Relaxed structures from a DFT study of these cases:
- a 2-atom Al cluster on TiN(111), with a full layer of NH in the places of the next N
- a single Al adatom on TiN(111), with a full layer of NH in the places of the next N
- a 3-atom Al cluster on TiN(111), with a full layer of NH in the places of the next N
- a 4-atom Al cluster on TiN(111), with a full layer of NH in the places of the next N
- a 5-atom Al cluster on TiN(111), with a full layer of NH in the places of the next N
- a 6-atom Al cluster on TiN(111), with a full layer of NH in the places of the next N

They can include metastable forms and reference structures, such as a clean host or a free molecule. Learned potentials proposed many of the starting structures, and made any amorphous part.

A slab (Al3H12N48O12Ti48), relaxed in RPBE with the first 48 atoms held:
123
Lattice="10.3475 0 0 -5.1737 8.9612 0 0 0 28.9" pbc="T T F"
O 1.725 0 2
O 6.898 0 2
O -0.862 1.494 2
O 4.311 1.494 2
O 1.725 2.987 2
O 6.898 2.987 2
O -0.862 4.481 2
O 4.311 4.481 2
O -3.449 5.974 2
O 1.725 5.974 2
O -0.862 7.468 2
O 4.311 7.468 2
Ti 3.449 0 2.95
Ti 8.623 0 2.95
Ti 0.862 1.494 2.95
Ti 6.036 1.494 2.95
Ti -1.725 2.987 2.95
Ti 3.449 2.987 2.95
Ti 0.862 4.481 2.95
Ti 6.036 4.481 2.95
Ti -1.725 5.974 2.95
Ti 3.449 5.974 2.95
Ti -4.312 7.468 2.95
Ti 0.862 7.468 2.95
N 0 0 4.17
N 5.174 0 4.17
N 2.587 1.494 4.17
N 7.761 1.494 4.17
N 0 2.987 4.17
N 5.174 2.987 4.17
N -2.587 4.481 4.17
N 2.587 4.481 4.17
N 0 5.974 4.17
N 5.174 5.974 4.17
N -2.587 7.468 4.17
N 2.587 7.468 4.17
Ti 1.725 0 5.389
Ti 6.898 0 5.389
Ti -0.862 1.494 5.389
Ti 4.311 1.494 5.389
Ti 1.725 2.987 5.389
Ti 6.898 2.987 5.389
Ti -0.862 4.481 5.389
Ti 4.311 4.481 5.389
Ti -3.449 5.974 5.389
Ti 1.725 5.974 5.389
Ti -0.862 7.468 5.389
Ti 4.311 7.468 5.389
N 8.617 0.005 6.646
N 0.857 1.491 6.643
N 6.029 1.494 6.644
N -1.724 2.989 6.644
N 3.445 2.984 6.647
N 0.866 4.48 6.649
N 6.042 4.477 6.65
N -4.309 7.468 6.647
N 0.861 7.472 6.647
N -1.728 8.959 6.645
N -1.714 5.975 6.65
N 3.453 5.977 6.651
Ti 5.156 0.011 7.904
Ti 2.566 1.475 7.898
Ti 7.744 1.509 7.885
Ti 0.001 2.977 7.892
Ti 5.161 2.989 7.895
Ti -2.562 4.492 7.907
Ti 2.595 4.483 7.913
Ti 0.038 5.98 7.912
Ti 5.198 5.965 7.911
Ti -2.58 7.453 7.896
Ti 2.577 7.477 7.898
Ti 5.158 8.959 7.889
N 6.889 0.01 9.127
N 4.306 1.488 9.127
N 9.475 1.494 9.126
N 1.731 2.992 9.134
N 6.891 2.997 9.128
N -0.852 4.487 9.123
N 4.318 4.481 9.131
N -3.426 5.973 9.147
N 1.725 5.979 9.142
N -0.859 7.462 9.13
N 4.316 7.453 9.127
N -3.45 8.955 9.124
Ti 3.474 0.023 10.342
Ti 8.647 0.032 10.328
Ti 6.062 1.456 10.35
Ti 3.479 2.934 10.319
Ti -1.708 2.957 10.328
Ti 6.056 4.445 10.315
Ti 0.806 4.469 10.33
Ti -1.711 5.976 10.344
Ti 3.436 5.988 10.266
Ti -4.282 7.531 10.319
Ti 0.876 1.508 10.378
Ti 0.845 7.49 10.374
N 5.164 0.018 11.506
N 2.584 1.493 11.497
N 7.758 1.496 11.498
N -0.001 2.99 11.497
N 5.158 8.946 11.491
N 7.718 4.545 11.63
N 2.562 7.385 11.631
N 5.111 3.111 11.683
N 2.625 4.493 11.742
N 0.119 5.966 11.678
N 5.149 5.973 11.715
N -2.653 7.364 11.68
H 2.158 3.687 12.184
H 4.765 6.808 12.179
H 8.003 3.858 12.336
H 2.873 8.072 12.329
H 5.521 2.449 12.353
H -0.597 5.949 12.414
H -2.318 8.035 12.38
H 0.073 0.099 12.503
H 2.657 1.475 12.517
H 7.82 1.469 12.518
H -0.057 2.979 12.518
H 0.032 8.926 12.526
Al 4.354 4.529 12.803
Al 6.898 5.909 12.756
Al 1.777 5.997 12.756

A slab (Al3H12N48O12Ti48), relaxed in PBEsol with the first 48 atoms held:
123
Lattice="10.3475 0 0 -5.1737 8.9612 0 0 0 28.9" pbc="T T F"
O 1.725 0 2
O 6.898 0 2
O -0.862 1.494 2
O 4.311 1.494 2
O 1.725 2.987 2
O 6.898 2.987 2
O -0.862 4.481 2
O 4.311 4.481 2
O -3.449 5.974 2
O 1.725 5.974 2
O -0.862 7.468 2
O 4.311 7.468 2
Ti 3.449 0 2.95
Ti 8.623 0 2.95
Ti 0.862 1.494 2.95
Ti 6.036 1.494 2.95
Ti -1.725 2.987 2.95
Ti 3.449 2.987 2.95
Ti 0.862 4.481 2.95
Ti 6.036 4.481 2.95
Ti -1.725 5.974 2.95
Ti 3.449 5.974 2.95
Ti -4.312 7.468 2.95
Ti 0.862 7.468 2.95
N 0 0 4.17
N 5.174 0 4.17
N 2.587 1.494 4.17
N 7.761 1.494 4.17
N 0 2.987 4.17
N 5.174 2.987 4.17
N -2.587 4.481 4.17
N 2.587 4.481 4.17
N 0 5.974 4.17
N 5.174 5.974 4.17
N -2.587 7.468 4.17
N 2.587 7.468 4.17
Ti 1.725 0 5.389
Ti 6.898 0 5.389
Ti -0.862 1.494 5.389
Ti 4.311 1.494 5.389
Ti 1.725 2.987 5.389
Ti 6.898 2.987 5.389
Ti -0.862 4.481 5.389
Ti 4.311 4.481 5.389
Ti -3.449 5.974 5.389
Ti 1.725 5.974 5.389
Ti -0.862 7.468 5.389
Ti 4.311 7.468 5.389
N 8.618 0.006 6.602
N 0.857 1.492 6.6
N 6.03 1.494 6.601
N -1.724 2.987 6.601
N 3.445 2.983 6.603
N 0.865 4.479 6.604
N 6.042 4.476 6.606
N -1.715 5.975 6.606
N 3.452 5.978 6.606
N -4.309 7.47 6.603
N 0.861 7.473 6.604
N -1.728 8.959 6.602
Ti 5.158 0.009 7.833
Ti 2.568 1.477 7.827
Ti 7.744 1.507 7.819
Ti -0.001 2.978 7.822
Ti 5.164 2.988 7.822
Ti -2.563 4.49 7.832
Ti 2.594 4.482 7.834
Ti 0.031 5.98 7.835
Ti 5.196 5.967 7.833
Ti -2.578 7.456 7.823
Ti 2.578 7.479 7.824
Ti 5.159 8.96 7.821
N 6.889 0.012 9.025
N 4.308 1.485 9.023
N 9.475 1.494 9.027
N 1.729 2.988 9.026
N 6.893 2.995 9.022
N -0.854 4.484 9.015
N 4.317 4.479 9.018
N -3.425 5.975 9.037
N 1.722 5.979 9.03
N -0.86 7.465 9.024
N 4.314 7.458 9.018
N -3.449 8.958 9.022
Ti 3.439 5.988 10.121
Ti 3.47 0.023 10.213
Ti 8.644 0.031 10.2
Ti 0.871 1.505 10.249
Ti 6.058 1.461 10.22
Ti 3.474 2.931 10.175
Ti -1.707 2.959 10.2
Ti 6.055 4.447 10.167
Ti 0.807 4.463 10.184
Ti -1.702 5.975 10.202
Ti -4.289 7.532 10.176
Ti 0.844 7.498 10.228
N 5.164 0.016 11.35
N 2.585 1.499 11.343
N 7.756 1.499 11.344
N 0.003 2.995 11.342
N 5.156 8.936 11.339
N 5.111 3.113 11.499
N 2.626 4.495 11.543
N 7.716 4.546 11.452
N 0.118 5.966 11.494
N 5.15 5.971 11.522
N -2.652 7.363 11.496
N 2.565 7.381 11.454
H 2.159 3.676 11.984
H 4.763 6.814 11.994
H 5.524 2.458 12.185
H 7.991 3.857 12.171
H -0.595 5.947 12.243
H -2.319 8.032 12.209
H 2.884 8.061 12.165
H 0.087 0.095 12.352
H 2.672 1.486 12.365
H 7.824 1.466 12.367
H -0.051 2.999 12.367
H 0.043 8.913 12.372
Al 6.894 5.912 12.535
Al 1.776 5.988 12.533
Al 4.348 4.532 12.58

A slab (Al3H12N48O12Ti48), relaxed in RPBE with the first 48 atoms held:
123
Lattice="10.3475 0 0 -5.1737 8.9612 0 0 0 28.9" pbc="T T F"
O 1.725 0 2
O 6.898 0 2
O -0.862 1.494 2
O 4.311 1.494 2
O 1.725 2.987 2
O 6.898 2.987 2
O -0.862 4.481 2
O 4.311 4.481 2
O -3.449 5.974 2
O 1.725 5.974 2
O -0.862 7.468 2
O 4.311 7.468 2
Ti 3.449 0 2.95
Ti 8.623 0 2.95
Ti 0.862 1.494 2.95
Ti 6.036 1.494 2.95
Ti -1.725 2.987 2.95
Ti 3.449 2.987 2.95
Ti 0.862 4.481 2.95
Ti 6.036 4.481 2.95
Ti -1.725 5.974 2.95
Ti 3.449 5.974 2.95
Ti -4.312 7.468 2.95
Ti 0.862 7.468 2.95
N 0 0 4.17
N 5.174 0 4.17
N 2.587 1.494 4.17
N 7.761 1.494 4.17
N 0 2.987 4.17
N 5.174 2.987 4.17
N -2.587 4.481 4.17
N 2.587 4.481 4.17
N 0 5.974 4.17
N 5.174 5.974 4.17
N -2.587 7.468 4.17
N 2.587 7.468 4.17
Ti 1.725 0 5.389
Ti 6.898 0 5.389
Ti -0.862 1.494 5.389
Ti 4.311 1.494 5.389
Ti 1.725 2.987 5.389
Ti 6.898 2.987 5.389
Ti -0.862 4.481 5.389
Ti 4.311 4.481 5.389
Ti -3.449 5.974 5.389
Ti 1.725 5.974 5.389
Ti -0.862 7.468 5.389
Ti 4.311 7.468 5.389
N 3.458 0 6.644
N 6.043 1.492 6.642
N -1.729 2.994 6.644
N 3.453 2.983 6.642
N 0.856 4.482 6.642
N 6.033 4.481 6.641
N -1.73 5.98 6.642
N 3.445 5.966 6.642
N 0.864 7.465 6.641
N 6.034 7.466 6.646
N 3.449 8.958 6.647
N 0.865 1.498 6.65
Ti 0.003 0.006 7.904
Ti 2.605 1.48 7.9
Ti 7.782 1.499 7.899
Ti -0.021 2.996 7.9
Ti 5.185 2.979 7.892
Ti 2.574 4.458 7.886
Ti 7.747 4.502 7.898
Ti -0.013 5.98 7.892
Ti 5.157 5.963 7.89
Ti 2.586 7.448 7.89
Ti -2.593 7.489 7.899
Ti 0.026 8.96 7.898
N 1.733 0.003 9.14
N 6.907 0.001 9.122
N -0.864 1.502 9.14
N 4.327 1.49 9.131
N 1.717 2.975 9.123
N 6.905 2.992 9.129
N -0.873 4.492 9.131
N 4.303 4.47 9.127
N -3.453 5.982 9.122
N 1.719 5.962 9.127
N -0.861 7.476 9.13
N 4.311 7.468 9.121
Ti 0.882 1.528 10.283
Ti 6.005 1.503 10.343
Ti 3.473 3.019 10.335
Ti 0.878 4.517 10.335
Ti -1.701 5.952 10.343
Ti 6.05 7.42 10.306
Ti 3.401 8.95 10.306
Ti 3.501 0.001 10.365
Ti -1.75 3.033 10.365
Ti 6.038 4.483 10.372
Ti 3.452 5.979 10.379
Ti 0.863 7.47 10.372
N 5.203 0.009 11.494
N 5.172 2.983 11.487
N -2.594 4.511 11.494
N 2.575 4.459 11.486
N -0.003 5.971 11.487
N 5.168 5.987 11.483
N 2.601 7.47 11.483
N 2.528 1.423 11.62
N -0.032 2.901 11.62
N 7.869 1.486 11.653
N -2.648 7.557 11.653
N 5.167 8.95 11.701
H 4.7 8.141 12.146
H 2.813 2.109 12.329
H 0.419 3.491 12.329
H 7.127 1.418 12.359
H -2.334 6.882 12.359
H 5.167 3.027 12.508
H 7.761 4.446 12.514
H 2.639 4.571 12.499
H 5.232 5.935 12.503
H 0.038 5.988 12.508
H 2.524 7.498 12.503
H -0.031 8.944 12.514
Al 1.745 0.032 12.725
Al -0.845 1.527 12.725
Al 0.039 0.068 14.866

A slab (Al3H12N48O12Ti48), relaxed in PBEsol with the first 48 atoms held:
123
Lattice="10.3475 0 0 -5.1737 8.9612 0 0 0 28.9" pbc="T T F"
O 1.725 0 2
O 6.898 0 2
O -0.862 1.494 2
O 4.311 1.494 2
O 1.725 2.987 2
O 6.898 2.987 2
O -0.862 4.481 2
O 4.311 4.481 2
O -3.449 5.974 2
O 1.725 5.974 2
O -0.862 7.468 2
O 4.311 7.468 2
Ti 3.449 0 2.95
Ti 8.623 0 2.95
Ti 0.862 1.494 2.95
Ti 6.036 1.494 2.95
Ti -1.725 2.987 2.95
Ti 3.449 2.987 2.95
Ti 0.862 4.481 2.95
Ti 6.036 4.481 2.95
Ti -1.725 5.974 2.95
Ti 3.449 5.974 2.95
Ti -4.312 7.468 2.95
Ti 0.862 7.468 2.95
N 0 0 4.17
N 5.174 0 4.17
N 2.587 1.494 4.17
N 7.761 1.494 4.17
N 0 2.987 4.17
N 5.174 2.987 4.17
N -2.587 4.481 4.17
N 2.587 4.481 4.17
N 0 5.974 4.17
N 5.174 5.974 4.17
N -2.587 7.468 4.17
N 2.587 7.468 4.17
Ti 1.725 0 5.389
Ti 6.898 0 5.389
Ti -0.862 1.494 5.389
Ti 4.311 1.494 5.389
Ti 1.725 2.987 5.389
Ti 6.898 2.987 5.389
Ti -0.862 4.481 5.389
Ti 4.311 4.481 5.389
Ti -3.449 5.974 5.389
Ti 1.725 5.974 5.389
Ti -0.862 7.468 5.389
Ti 4.311 7.468 5.389
N 3.458 0.001 6.6
N 0.865 1.499 6.605
N 6.042 1.493 6.598
N -1.728 2.995 6.6
N 3.453 2.984 6.598
N 0.858 4.483 6.598
N 6.033 4.48 6.597
N -1.728 5.979 6.598
N 3.444 5.966 6.598
N 0.863 7.465 6.597
N 6.034 7.465 6.601
N 3.447 8.958 6.601
Ti 0.003 0.006 7.823
Ti 5.197 -0.001 7.824
Ti 2.605 1.483 7.824
Ti 7.778 1.5 7.821
Ti -0.018 2.997 7.824
Ti 5.184 2.98 7.821
Ti -2.599 4.5 7.824
Ti 2.575 4.46 7.817
Ti -0.011 5.979 7.821
Ti 5.159 5.963 7.815
Ti 2.585 7.449 7.815
Ti -2.59 7.486 7.821
N 1.736 0.002 9.029
N 6.903 0.001 9.016
N -0.866 1.504 9.029
N 4.327 1.492 9.026
N 1.719 2.977 9.018
N 6.902 2.995 9.025
N -0.872 4.493 9.026
N 4.304 4.47 9.026
N -3.451 5.978 9.016
N 1.719 5.963 9.026
N -0.858 7.475 9.025
N 4.309 7.464 9.01
Ti 0.88 1.525 10.138
Ti 3.508 0.001 10.219
Ti 6.009 1.504 10.21
Ti -1.753 3.039 10.22
Ti 3.471 3.016 10.205
Ti 0.876 4.514 10.205
Ti 6.035 4.486 10.243
Ti -1.702 5.956 10.209
Ti 3.451 5.977 10.245
Ti 6.045 7.419 10.157
Ti 0.867 7.469 10.243
Ti 3.402 8.945 10.158
N 5.202 0.011 11.336
N 5.171 2.983 11.33
N -2.592 4.511 11.336
N 2.572 4.456 11.331
N -0.003 5.97 11.33
N 5.17 5.998 11.326
N 2.609 7.477 11.326
N 2.523 1.42 11.446
N -0.032 2.895 11.446
N 7.861 1.485 11.463
N -2.645 7.551 11.463
N 5.163 8.943 11.504
H 4.687 8.117 11.949
H 7.129 1.391 12.185
H 2.792 2.114 12.164
H 0.435 3.474 12.164
H -2.36 6.87 12.185
H 2.649 4.589 12.344
H 5.167 3.03 12.353
H 7.768 4.437 12.358
H 0.041 5.99 12.353
H 5.233 5.992 12.353
H 2.573 7.528 12.353
H -0.042 8.945 12.358
Al 1.744 0.018 12.505
Al -0.856 1.519 12.505
Al 5.059 8.762 14.37

A slab (Al4H12N48O12Ti48), relaxed in r2SCAN+rVV10 with the first 48 atoms held:
124
Lattice="10.3475 0 0 -5.1737 8.9612 0 0 0 28.9" pbc="T T F"
O 1.725 0 2
O 6.898 0 2
O -0.862 1.494 2
O 4.311 1.494 2
O 1.725 2.987 2
O 6.898 2.987 2
O -0.862 4.481 2
O 4.311 4.481 2
O -3.449 5.974 2
O 1.725 5.974 2
O -0.862 7.468 2
O 4.311 7.468 2
Ti 3.449 0 2.95
Ti 8.623 0 2.95
Ti 0.862 1.494 2.95
Ti 6.036 1.494 2.95
Ti -1.725 2.987 2.95
Ti 3.449 2.987 2.95
Ti 0.862 4.481 2.95
Ti 6.036 4.481 2.95
Ti -1.725 5.974 2.95
Ti 3.449 5.974 2.95
Ti -4.312 7.468 2.95
Ti 0.862 7.468 2.95
N 0 0 4.17
N 5.174 0 4.17
N 2.587 1.494 4.17
N 7.761 1.494 4.17
N 0 2.987 4.17
N 5.174 2.987 4.17
N -2.587 4.481 4.17
N 2.587 4.481 4.17
N 0 5.974 4.17
N 5.174 5.974 4.17
N -2.587 7.468 4.17
N 2.587 7.468 4.17
Ti 1.725 0 5.389
Ti 6.898 0 5.389
Ti -0.862 1.494 5.389
Ti 4.311 1.494 5.389
Ti 1.725 2.987 5.389
Ti 6.898 2.987 5.389
Ti -0.862 4.481 5.389
Ti 4.311 4.481 5.389
Ti -3.449 5.974 5.389
Ti 1.725 5.974 5.389
Ti -0.862 7.468 5.389
Ti 4.311 7.468 5.389
N 3.449 0.003 6.616
N 8.627 0.001 6.62
N 0.863 1.501 6.62
N 6.033 1.495 6.616
N 3.447 2.99 6.617
N 8.617 2.989 6.62
N 0.862 4.474 6.619
N 6.029 4.484 6.621
N -1.728 5.971 6.62
N 3.454 5.971 6.618
N -4.31 7.474 6.62
N 0.867 7.46 6.619
Ti 2.585 4.482 7.849
Ti 2.599 7.463 7.849
Ti 0.009 8.945 7.842
Ti 0.011 0.026 7.862
Ti 2.594 1.504 7.854
Ti 7.762 1.484 7.858
Ti -0.019 2.983 7.855
Ti 5.161 2.986 7.854
Ti 7.733 4.484 7.863
Ti -0.002 5.96 7.85
Ti 5.186 5.989 7.856
Ti -2.58 7.462 7.857
N 4.314 1.489 9.047
N -0.859 7.468 9.049
N 1.722 8.958 9.049
N 9.481 1.496 9.082
N 1.714 2.987 9.068
N 6.905 2.981 9.056
N -0.866 4.482 9.054
N 4.317 4.49 9.068
N -3.449 5.979 9.082
N 1.728 5.968 9.061
N 4.312 7.472 9.053
N -3.447 8.952 9.056
Ti 3.432 0.04 10.182
Ti 6.01 1.528 10.182
Ti -1.701 3.013 10.208
Ti 0.896 4.468 10.229
Ti 3.443 5.939 10.228
Ti -1.692 5.95 10.217
Ti 0.878 7.441 10.205
Ti 6.002 7.461 10.208
Ti 3.453 8.921 10.216
Ti 0.898 1.477 10.28
Ti 3.452 2.984 10.29
Ti 6.033 4.441 10.281
N 2.609 1.468 11.395
N 5.185 2.955 11.396
N 2.578 4.497 11.411
N 10.283 0.041 11.521
N -2.591 4.557 11.521
N -0.036 6.066 11.518
N 2.526 7.545 11.518
N 7.727 1.449 11.629
N -0.075 2.877 11.561
N 5.306 5.984 11.561
N -2.532 7.474 11.628
N 0.014 8.937 11.623
H 4.726 0.774 12.07
H 7.258 2.217 12.118
H -2.963 8.264 12.118
H 0.453 5.507 12.221
H 2.764 6.841 12.221
H 0.391 3.409 12.297
H -2.039 4.104 12.253
H 4.612 5.846 12.295
H 5.224 8.297 12.252
H 2.547 1.547 12.41
H 5.149 3.048 12.41
H 2.64 4.393 12.422
Al 9.471 1.421 12.612
Al -3.38 5.95 12.612
Al -0.792 7.409 12.657
Al 1.74 8.871 12.657

A slab (Al4H12N48O12Ti48, net moment 0.9 μB), relaxed in r2SCAN+rVV10 with the first 48 atoms held:
124
Lattice="10.3475 0 0 -5.1737 8.9612 0 0 0 28.9" pbc="T T F"
O 1.725 0 2
O 6.898 0 2
O -0.862 1.494 2
O 4.311 1.494 2
O 1.725 2.987 2
O 6.898 2.987 2
O -0.862 4.481 2
O 4.311 4.481 2
O -3.449 5.974 2
O 1.725 5.974 2
O -0.862 7.468 2
O 4.311 7.468 2
Ti 3.449 0 2.95
Ti 8.623 0 2.95
Ti 0.862 1.494 2.95
Ti 6.036 1.494 2.95
Ti -1.725 2.987 2.95
Ti 3.449 2.987 2.95
Ti 0.862 4.481 2.95
Ti 6.036 4.481 2.95
Ti -1.725 5.974 2.95
Ti 3.449 5.974 2.95
Ti -4.312 7.468 2.95
Ti 0.862 7.468 2.95
N 0 0 4.17
N 5.174 0 4.17
N 2.587 1.494 4.17
N 7.761 1.494 4.17
N 0 2.987 4.17
N 5.174 2.987 4.17
N -2.587 4.481 4.17
N 2.587 4.481 4.17
N 0 5.974 4.17
N 5.174 5.974 4.17
N -2.587 7.468 4.17
N 2.587 7.468 4.17
Ti 1.725 0 5.389
Ti 6.898 0 5.389
Ti -0.862 1.494 5.389
Ti 4.311 1.494 5.389
Ti 1.725 2.987 5.389
Ti 6.898 2.987 5.389
Ti -0.862 4.481 5.389
Ti 4.311 4.481 5.389
Ti -3.449 5.974 5.389
Ti 1.725 5.974 5.389
Ti -0.862 7.468 5.389
Ti 4.311 7.468 5.389
N 3.458 0.002 6.617
N 0.862 1.494 6.621
N 6.046 1.494 6.615
N -1.728 2.996 6.617
N 3.458 2.986 6.617
N 0.857 4.487 6.617
N 6.036 4.481 6.614
N -1.73 5.983 6.615
N 3.444 5.965 6.615
N 0.862 7.468 6.614
N 6.03 7.461 6.617
N 3.446 8.953 6.617
Ti 7.789 1.493 7.845
Ti 2.573 4.456 7.846
Ti -2.601 7.493 7.846
Ti 5.199 0.007 7.855
Ti 2.597 1.494 7.853
Ti -0.005 2.996 7.853
Ti 5.199 2.98 7.854
Ti -2.593 4.506 7.855
Ti -0.019 5.992 7.854
Ti 5.155 5.956 7.854
Ti 2.581 7.442 7.855
Ti 5.169 8.953 7.853
N 1.725 0 9.067
N 6.902 0.003 9.058
N -0.862 1.494 9.067
N 4.32 1.494 9.064
N 1.725 2.987 9.067
N 6.902 2.985 9.058
N -0.866 4.489 9.064
N 4.308 4.479 9.058
N -3.449 5.979 9.058
N 1.725 5.97 9.058
N -0.866 7.47 9.058
N 4.307 7.46 9.064
Ti 0.862 1.494 10.123
Ti 3.499 3.034 10.223
Ti 8.558 3.007 10.223
Ti 0.878 4.548 10.224
Ti 6.052 7.402 10.223
Ti -1.675 8.915 10.223
Ti 3.384 8.942 10.223
Ti 5.998 1.494 10.271
Ti 6.036 4.481 10.282
Ti -1.705 5.941 10.271
Ti 3.469 6.008 10.271
Ti 0.863 7.468 10.281
N 5.171 0.012 11.392
N 5.171 2.975 11.392
N -2.575 4.485 11.392
N -0.009 5.966 11.392
N 5.165 5.982 11.392
N 2.598 7.464 11.392
N 0.027 0.047 11.602
N 2.533 1.494 11.602
N 7.897 1.494 11.573
N 0.027 2.94 11.602
N 2.519 4.363 11.573
N -2.655 7.586 11.573
H 3.472 1.494 12.023
H -0.443 3.754 12.023
H 4.731 8.195 12.023
H 7.123 1.493 12.243
H 2.906 5.033 12.243
H -2.269 6.915 12.243
H 5.169 3.082 12.404
H 7.681 4.429 12.404
H 5.258 5.932 12.404
H 0.084 6.018 12.404
H 2.508 7.519 12.404
H -0.005 8.867 12.404
Al 1.72 0.008 12.626
Al -0.854 1.494 12.626
Al 1.72 2.98 12.626
Al 0.862 1.494 14.629

A slab (Al4H12N48O12Ti48), relaxed in RPBE with the first 48 atoms held:
124
Lattice="10.3475 0 0 -5.1737 8.9612 0 0 0 28.9" pbc="T T F"
O 1.725 0 2
O 6.898 0 2
O -0.862 1.494 2
O 4.311 1.494 2
O 1.725 2.987 2
O 6.898 2.987 2
O -0.862 4.481 2
O 4.311 4.481 2
O -3.449 5.974 2
O 1.725 5.974 2
O -0.862 7.468 2
O 4.311 7.468 2
Ti 3.449 0 2.95
Ti 8.623 0 2.95
Ti 0.862 1.494 2.95
Ti 6.036 1.494 2.95
Ti -1.725 2.987 2.95
Ti 3.449 2.987 2.95
Ti 0.862 4.481 2.95
Ti 6.036 4.481 2.95
Ti -1.725 5.974 2.95
Ti 3.449 5.974 2.95
Ti -4.312 7.468 2.95
Ti 0.862 7.468 2.95
N 0 0 4.17
N 5.174 0 4.17
N 2.587 1.494 4.17
N 7.761 1.494 4.17
N 0 2.987 4.17
N 5.174 2.987 4.17
N -2.587 4.481 4.17
N 2.587 4.481 4.17
N 0 5.974 4.17
N 5.174 5.974 4.17
N -2.587 7.468 4.17
N 2.587 7.468 4.17
Ti 1.725 0 5.389
Ti 6.898 0 5.389
Ti -0.862 1.494 5.389
Ti 4.311 1.494 5.389
Ti 1.725 2.987 5.389
Ti 6.898 2.987 5.389
Ti -0.862 4.481 5.389
Ti 4.311 4.481 5.389
Ti -3.449 5.974 5.389
Ti 1.725 5.974 5.389
Ti -0.862 7.468 5.389
Ti 4.311 7.468 5.389
N 3.45 0.002 6.647
N 0.862 1.501 6.649
N 6.035 1.494 6.647
N 3.448 2.99 6.645
N 0.862 4.475 6.647
N 6.03 4.484 6.649
N 3.455 5.972 6.647
N 0.867 7.46 6.648
N 8.628 0.001 6.65
N 8.616 2.989 6.65
N -1.727 5.971 6.65
N -4.31 7.474 6.65
Ti 0.011 0.028 7.912
Ti 2.595 1.505 7.899
Ti 7.763 1.483 7.908
Ti -0.019 2.982 7.901
Ti 5.161 2.986 7.899
Ti 2.586 4.483 7.89
Ti 7.73 4.485 7.912
Ti -0.002 5.962 7.897
Ti 5.189 5.988 7.902
Ti -2.579 7.46 7.908
Ti 2.599 7.464 7.897
Ti 0.011 8.944 7.892
N 4.316 1.486 9.114
N 1.712 2.985 9.133
N 6.908 2.98 9.127
N -0.867 4.484 9.125
N 4.32 4.49 9.133
N 1.727 5.971 9.13
N -0.857 7.468 9.121
N 4.312 7.473 9.125
N -3.447 8.949 9.127
N 1.723 8.957 9.121
N 9.481 1.494 9.154
N -3.447 5.978 9.154
Ti 3.43 0.039 10.273
Ti 6.012 1.53 10.273
Ti -1.691 3.009 10.3
Ti 0.903 4.466 10.307
Ti 3.442 5.932 10.307
Ti -1.691 5.953 10.318
Ti 0.876 7.446 10.307
Ti 6.001 7.45 10.3
Ti 3.451 8.922 10.318
Ti 0.893 1.473 10.377
Ti 3.453 2.981 10.367
Ti 6.039 4.444 10.377
N 2.609 1.472 11.505
N 5.182 2.958 11.505
N 2.579 4.495 11.52
N 10.285 0.035 11.647
N -2.585 4.552 11.647
N -0.032 6.063 11.642
N 2.526 7.54 11.643
N -0.064 2.881 11.685
N 5.298 5.977 11.686
N 7.725 1.459 11.765
N -2.539 7.482 11.765
N 0.009 8.946 11.759
H 4.716 0.793 12.191
H 7.244 2.237 12.237
H -2.971 8.287 12.237
H 0.471 5.492 12.331
H 2.769 6.819 12.332
H 0.421 3.416 12.412
H -2.016 4.09 12.366
H 4.593 5.825 12.412
H 5.227 8.272 12.366
H 2.549 1.557 12.524
H 5.138 3.052 12.524
H 2.642 4.385 12.536
Al 9.476 1.422 12.769
Al -3.382 5.947 12.769
Al -0.79 7.406 12.815
Al 1.742 8.868 12.815
